Relaxed structures: P-3m1 SnSe2(0001) on Pnma SrGd2O4(001)

5 cells of SnSe2(0001) on 2 of SrGd2O4(001), with [1-100] along [010]; the film is strained by +4.9% and +3.9% in the plane and −4.5% along its normal. The learned potential PET-MAD placed the film on the substrate, for up to three pairs of terminations. DFT then relaxed up to 6 Å on each side of the interface, with the rest of the substrate held and the rest of the film rigid, and the same atoms of each slab alone.

The interface (32 Gd, 64 O, 40 Se, 20 Sn and 16 Sr atoms), relaxed in r2SCAN+rVV10:
172
Lattice="-6.9009 0 0 -3.4505 -10.0542 0 0 0 60.48" pbc="T T F"
O -6.037 -4.756 7.48
O -2.586 -4.756 7.48
O -7.763 -7.879 8.108
O -4.312 -7.879 8.108
Sr -6.038 -2.558 8.239
Sr -2.587 -2.558 8.239
Gd -7.763 -5.678 8.405
Gd -4.312 -5.678 8.405
Gd -9.488 -9.071 8.605
Gd -6.038 -9.071 8.605
O -4.313 -0.697 8.701
O -0.863 -0.697 8.701
O -7.763 -3.575 9.722
O -4.313 -3.575 9.722
O -6.039 -6.241 10.089
O -2.589 -6.241 10.089
O -9.489 -9.345 10.74
O -6.038 -9.345 10.74
Gd -4.313 -0.832 11.126
Gd -0.862 -0.832 11.126
Gd -6.038 -4.276 11.17
Gd -2.588 -4.276 11.17
Sr -7.764 -7.463 11.506
Sr -4.314 -7.463 11.506
O -6.038 -2.099 11.933
O -2.588 -2.099 11.933
O -7.763 -4.92 12.371
O -4.313 -4.92 12.371
O -7.763 -9.947 13.168
O -4.313 -9.947 13.168
O -6.038 -7.181 13.614
O -2.588 -7.181 13.614
Sr -4.313 -2.513 13.975
Sr -0.863 -2.513 13.975
Gd -9.489 -9.307 14.417
Gd -6.038 -9.307 14.417
Gd -7.763 -5.859 14.439
Gd -4.313 -5.859 14.439
O -6.038 -4.299 14.814
O -2.588 -4.299 14.814
O -6.038 -1.311 15.549
O -2.588 -1.311 15.549
O -7.763 -8.743 15.981
O -4.313 -8.743 15.981
O -7.763 -5.755 16.716
O -4.313 -5.755 16.716
Gd -6.038 -4.195 17.091
Gd -2.588 -4.195 17.091
Gd -4.313 -0.748 17.113
Gd -0.863 -0.748 17.113
Sr -6.038 -7.541 17.555
Sr -2.588 -7.541 17.555
O -7.763 -2.873 17.916
O -4.313 -2.873 17.916
O -6.038 -0.107 18.361
O -2.588 -0.107 18.361
O -6.038 -5.135 19.158
O -2.588 -5.135 19.158
O -7.763 -7.9 19.604
O -4.313 -7.9 19.604
Sr -6.038 -2.514 19.965
Sr -2.588 -2.514 19.965
Gd -9.489 -9.222 20.429
Gd -6.038 -9.222 20.429
Gd -7.763 -5.775 20.407
Gd -4.313 -5.775 20.407
O -4.313 -0.728 20.804
O -0.863 -0.728 20.804
O -7.763 -3.716 21.539
O -4.313 -3.716 21.539
O -6.038 -6.338 21.971
O -2.588 -6.338 21.971
O -9.489 -9.326 22.706
O -6.038 -9.326 22.706
Gd -6.038 -4.28 23.103
Gd -2.588 -4.28 23.103
Gd -4.313 -0.832 23.081
Gd -0.863 -0.832 23.081
Sr -7.763 -7.54 23.545
Sr -4.313 -7.54 23.545
O -6.038 -2.154 23.906
O -2.588 -2.154 23.906
O -7.763 -4.92 24.352
O -4.313 -4.92 24.352
O -7.763 -9.863 25.068
O -4.316 -9.876 25.082
O -6.051 -7.123 25.57
O -2.589 -7.123 25.559
Sr -4.32 -2.495 25.973
Sr -0.872 -2.498 26.034
Gd -9.485 -9.284 26.313
Gd -6.044 -9.286 26.309
Gd -7.776 -5.877 26.415
Gd -4.32 -5.884 26.412
O -6.04 -4.312 26.819
O -2.611 -4.317 26.826
O -6.011 -1.198 27.414
O -2.625 -1.195 27.408
O -4.3 -8.661 27.853
O -7.775 -8.634 27.861
O -7.781 -5.8 28.825
O -4.334 -5.828 28.775
Gd -6.06 -4.155 28.991
Gd -2.619 -4.174 29.008
Gd -4.304 -0.721 29.046
Gd -0.864 -0.689 29.019
O -7.797 -2.872 29.128
Sr -9.48 -7.623 29.408
Sr -6.039 -7.618 29.359
O -4.335 -2.895 29.407
O -6.019 -9.863 30.12
O -9.487 -9.919 30.166
Se -3.992 -8.954 32.187
Se -7.469 -7.066 32.233
Se -3.928 -5.068 32.206
Se -7.417 -3.137 32.233
Se -4.007 -1.1 32.224
Sn -8.612 -9.093 33.721
Sn -5.123 -3.052 33.74
Sn -1.747 -1.08 33.741
Sn -5.081 -7.129 33.834
Sn -8.59 -5.071 33.779
Se -6.235 -5.107 35.248
Se -6.377 -1.028 35.227
Se -6.357 -9.155 35.272
Se -2.752 -7.067 35.318
Se -2.82 -3.079 35.29
Se -3.982 -9.123 38.145
Se -7.433 -7.112 38.145
Se -3.982 -5.101 38.145
Se -7.433 -3.091 38.145
Se -3.982 -1.08 38.145
Sn -8.588 -9.124 39.663
Sn -5.137 -7.113 39.663
Sn -8.588 -5.102 39.663
Sn -5.137 -3.091 39.663
Sn -1.687 -1.081 39.663
Se -6.289 -9.123 41.181
Se -2.839 -7.112 41.181
Se -6.289 -5.101 41.181
Se -2.839 -3.09 41.181
Se -6.289 -1.079 41.181
Se -3.982 -9.123 44.087
Se -7.433 -7.112 44.087
Se -3.982 -5.101 44.087
Se -7.433 -3.091 44.087
Se -3.982 -1.08 44.087
Sn -8.588 -9.124 45.605
Sn -5.137 -7.113 45.605
Sn -8.588 -5.102 45.605
Sn -5.137 -3.091 45.605
Sn -1.687 -1.081 45.605
Se -6.289 -9.123 47.123
Se -2.839 -7.112 47.123
Se -6.289 -5.101 47.123
Se -2.839 -3.09 47.123
Se -6.289 -1.079 47.123
Se -3.982 -9.109 50.011
Se -7.433 -7.098 50.011
Se -3.982 -5.087 50.011
Se -7.433 -3.076 50.011
Se -3.982 -1.066 50.011
Sn -8.591 -9.114 51.53
Sn -5.14 -7.103 51.53
Sn -8.591 -5.092 51.53
Sn -5.14 -3.082 51.53
Sn -1.69 -1.071 51.53
Se -6.296 -9.112 53.037
Se -2.846 -7.101 53.037
Se -6.296 -5.091 53.037
Se -2.846 -3.08 53.037
Se -6.296 -1.069 53.037

The strained slab of P-3m1 SnSe2(0001) alone (40 Se and 20 Sn atoms), relaxed in r2SCAN+rVV10:
60
Lattice="-6.9009 0 0 -3.4505 -10.0542 0 0 0 34.56" pbc="T T F"
Se -4.002 -9.131 6.884
Se -7.454 -7.122 6.884
Se -4.003 -5.11 6.884
Se -7.453 -3.099 6.888
Se -4.003 -1.087 6.885
Sn -8.604 -9.132 8.395
Sn -5.154 -7.121 8.394
Sn -8.605 -5.112 8.394
Sn -5.152 -3.1 8.394
Sn -1.703 -1.089 8.394
Se -6.307 -9.134 9.914
Se -2.858 -7.125 9.913
Se -6.308 -5.112 9.911
Se -2.857 -3.102 9.912
Se -6.307 -1.092 9.914
Se -4.019 -9.143 12.783
Se -7.47 -7.132 12.783
Se -4.019 -5.122 12.783
Se -7.47 -3.111 12.783
Se -4.019 -1.1 12.783
Sn -8.625 -9.144 14.302
Sn -5.174 -7.133 14.302
Sn -8.625 -5.122 14.302
Sn -5.174 -3.111 14.302
Sn -1.724 -1.101 14.302
Se -6.327 -9.143 15.82
Se -2.876 -7.132 15.82
Se -6.327 -5.121 15.82
Se -2.876 -3.11 15.82
Se -6.327 -1.099 15.82
Se -4.019 -9.143 18.725
Se -7.47 -7.132 18.725
Se -4.019 -5.122 18.725
Se -7.47 -3.111 18.725
Se -4.019 -1.1 18.725
Sn -8.625 -9.144 20.243
Sn -5.174 -7.133 20.243
Sn -8.625 -5.122 20.243
Sn -5.174 -3.111 20.243
Sn -1.724 -1.101 20.243
Se -6.327 -9.143 21.762
Se -2.876 -7.132 21.762
Se -6.327 -5.121 21.762
Se -2.876 -3.11 21.762
Se -6.327 -1.099 21.762
Se -4.02 -9.129 24.649
Se -7.47 -7.118 24.649
Se -4.02 -5.107 24.649
Se -7.47 -3.097 24.649
Se -4.02 -1.086 24.649
Sn -8.628 -9.134 26.168
Sn -5.178 -7.123 26.168
Sn -8.628 -5.113 26.168
Sn -5.178 -3.102 26.168
Sn -1.727 -1.091 26.168
Se -6.334 -9.133 27.676
Se -2.883 -7.122 27.676
Se -6.334 -5.111 27.676
Se -2.883 -3.1 27.676
Se -6.334 -1.089 27.676
